Relaxed structures: KCuTiN2

Biaxial strain was applied to KCuTiN2 in the (001) plane. Positive strain is tensile. Indices refer to the conventional cell of the ordered crystal (P-4m2). The atoms and the rest of the lattice relaxed, so that the only stress is the imposed one.

KCuTiN2 (P-4m2), relaxed in PBEsol (GPAW):
{"group": "P-4m2", "cell": {"a": 3.56, "c": 6.141}, "sites": [["Cu", "1d", 0, 0, 0.5], ["K", "1a", 0, 0, 0], ["N", "2g", 0, 0.5, 0.6534], ["Ti", "1c", 0.5, 0.5, 0.5]]}

KCuTiN2 (P-4m2), -0.5% biaxial strain in the (001) plane, relaxed in PBEsol (GPAW):
{"group": "P-4m2", "cell": {"a": 3.542, "c": 6.154}, "sites": [["Cu", "1d", 0, 0, 0.5], ["K", "1a", 0, 0, 0], ["N", "2g", 0, 0.5, 0.6545], ["Ti", "1c", 0.5, 0.5, 0.5]]}

KCuTiN2 (P-4m2), +0.5% biaxial strain in the (001) plane, relaxed in PBEsol (GPAW):
{"group": "P-4m2", "cell": {"a": 3.577, "c": 6.128}, "sites": [["Cu", "1d", 0, 0, 0.5], ["K", "1a", 0, 0, 0], ["N", "2g", 0, 0.5, 0.6523], ["Ti", "1c", 0.5, 0.5, 0.5]]}

KCuTiN2 (P-4m2), +1% biaxial strain in the (001) plane, relaxed in PBEsol (GPAW):
{"group": "P-4m2", "cell": {"a": 3.595, "c": 6.116}, "sites": [["Cu", "1d", 0, 0, 0.5], ["K", "1a", 0, 0, 0], ["N", "2g", 0, 0.5, 0.6512], ["Ti", "1c", 0.5, 0.5, 0.5]]}

KCuTiN2 (P-4m2), +1% biaxial strain in the (001) plane, other dimensions held, relaxed in PBEsol (GPAW):
{"group": "P-4m2", "cell": {"a": 3.595, "c": 6.141}, "sites": [["Cu", "1d", 0, 0, 0.5], ["K", "1a", 0, 0, 0], ["N", "2g", 0, 0.5, 0.6508], ["Ti", "1c", 0.5, 0.5, 0.5]]}
